Relaxed structures: R-3m Bi3Se4(0001) on Fm-3m Cu(100)

5 cells of Bi3Se4(0001) on 12 of Cu(100), with [10-10] along [001]; the film is strained by −1.0% and −4.8% in the plane and +4.8% along its normal. The learned potential PET-MAD placed the film on the substrate, for up to three pairs of terminations. DFT then relaxed up to 6 Å on each side of the interface, with the rest of the substrate held and the rest of the film rigid, and the same atoms of each slab alone.

The interface (15 Bi, 84 Cu and 20 Se atoms), relaxed in r2SCAN+rVV10:
119
Lattice="5.0479 5.0479 0 -10.0957 5.0479 0 0 0 38.4" pbc="T T F"
Cu -2.524 2.523 7.501
Cu 0 2.523 7.501
Cu 2.524 2.523 7.501
Cu -7.572 5.047 7.501
Cu -5.048 5.047 7.501
Cu -2.524 5.047 7.501
Cu 0 5.047 7.501
Cu 2.524 5.047 7.501
Cu 5.048 5.047 7.501
Cu -5.048 7.57 7.501
Cu -2.524 7.57 7.501
Cu 0 7.57 7.501
Cu -1.263 1.261 9.219
Cu 1.261 1.261 9.219
Cu -6.311 3.784 9.219
Cu -3.787 3.785 9.219
Cu -1.263 3.784 9.219
Cu 1.261 3.784 9.219
Cu 3.785 3.785 9.219
Cu -6.311 6.308 9.219
Cu -3.787 6.308 9.219
Cu -1.263 6.308 9.219
Cu 1.261 6.308 9.219
Cu -3.787 8.832 9.219
Cu 0.001 0.001 10.997
Cu -5.047 2.525 10.997
Cu -2.523 2.525 10.997
Cu 0.001 2.525 10.997
Cu 2.525 2.525 10.997
Cu -7.571 5.049 10.997
Cu -5.047 5.049 10.997
Cu -2.523 5.049 10.997
Cu 0.001 5.049 10.997
Cu 2.525 5.049 10.997
Cu -5.047 7.573 10.997
Cu -2.523 7.573 10.997
Cu -1.262 1.262 12.751
Cu 1.262 1.262 12.751
Cu -6.31 3.786 12.751
Cu -3.786 3.786 12.751
Cu -1.262 3.786 12.751
Cu 1.262 3.786 12.751
Cu 3.786 3.786 12.751
Cu -6.31 6.31 12.751
Cu -3.786 6.31 12.751
Cu -1.262 6.31 12.751
Cu 1.262 6.31 12.751
Cu -3.786 8.834 12.751
Cu -2.522 2.519 14.513
Cu 0.001 2.518 14.522
Cu 2.526 2.527 14.531
Cu -7.568 5.049 14.525
Cu -5.046 5.045 14.528
Cu -2.508 5.047 14.525
Cu 5.047 5.046 14.533
Cu -0.005 5.051 14.519
Cu 2.52 5.051 14.522
Cu -5.046 7.574 14.518
Cu -2.522 7.567 14.521
Cu 0.001 7.569 14.524
Cu -1.271 1.265 16.307
Cu -6.322 3.774 16.291
Cu -3.769 3.773 16.271
Cu -1.247 3.772 16.31
Cu 1.25 3.797 16.286
Cu 3.785 3.79 16.297
Cu -8.83 6.299 16.293
Cu -6.3 6.313 16.306
Cu -3.773 6.319 16.292
Cu -1.245 6.317 16.323
Cu 1.257 6.3 16.323
Cu -3.777 8.829 16.304
Cu -2.502 5.036 18.006
Cu -4.979 5.067 18.031
Cu -5.022 2.516 18.059
Cu -2.529 2.51 18.082
Cu -0.027 2.559 18.062
Cu 2.544 2.562 18.058
Cu -7.538 5.027 18.073
Cu 2.532 5.043 18.072
Cu 4.996 5.017 18.091
Cu 0.001 5.065 18.134
Cu -5.059 7.561 18.055
Cu -2.539 7.522 18.167
Se 1.211 1.274 19.675
Se -6.109 3.87 19.771
Se -4.281 8.017 20.257
Se -2.874 2.614 20.448
Se 0.266 4.47 20.454
Bi 3.072 3.972 20.565
Bi -2.785 5.506 20.618
Bi -5.595 6.039 21.739
Bi -0.779 1.529 21.777
Bi -0.184 6.697 21.916
Se -1.546 4.859 24.119
Se 2.422 5.891 24.107
Se -4.622 7.848 24.102
Se 1.463 1.812 24.162
Se -5.63 3.879 24.159
Bi -0.26 0.133 25.73
Bi -3.288 3.162 25.73
Bi 0.75 4.171 25.73
Bi -6.317 6.191 25.73
Bi -2.279 7.2 25.73
Se -0.962 2.461 27.446
Se 3.076 3.47 27.446
Se -8.029 4.48 27.446
Se -3.991 5.489 27.446
Se 0.048 6.499 27.446
Bi 1.368 1.759 29.503
Bi -5.699 3.778 29.503
Bi -1.661 4.788 29.503
Bi 2.377 5.798 29.503
Bi -4.69 7.817 29.503
Se -3.363 3.089 30.983
Se 0.675 4.099 30.983
Se 4.713 5.108 30.983
Se -6.392 6.118 30.983
Se -2.354 7.127 30.983

The strained slab of R-3m Bi3Se4(0001) alone (15 Bi and 20 Se atoms), relaxed in r2SCAN+rVV10:
35
Lattice="5.0479 5.0479 0 -10.0957 5.0479 0 0 0 24" pbc="T T F"
Se -0.167 0.222 6.805
Se -3.196 3.25 6.806
Se 0.842 4.259 6.806
Se -6.225 6.279 6.807
Se -2.186 7.288 6.805
Bi -0.845 2.554 8.258
Bi 3.194 3.565 8.258
Bi -7.912 4.574 8.258
Bi -3.873 5.584 8.258
Bi 0.165 6.593 8.258
Se 1.449 1.849 10.295
Se -5.618 3.869 10.295
Se -1.58 4.878 10.295
Se 2.458 5.888 10.295
Se -4.608 7.907 10.295
Bi -0.249 0.139 11.999
Bi -3.277 3.168 11.999
Bi 0.761 4.177 11.999
Bi -6.306 6.196 11.999
Bi -2.268 7.206 11.999
Se -0.951 2.467 13.715
Se 3.087 3.476 13.715
Se -8.018 4.486 13.715
Se -3.98 5.495 13.715
Se 0.058 6.505 13.715
Bi 1.379 1.765 15.772
Bi -5.689 3.784 15.772
Bi -1.65 4.794 15.772
Bi 2.388 5.803 15.772
Bi -4.679 7.823 15.772
Se -3.352 3.095 17.252
Se 0.686 4.105 17.252
Se 4.724 5.114 17.252
Se -6.381 6.124 17.252
Se -2.343 7.133 17.252
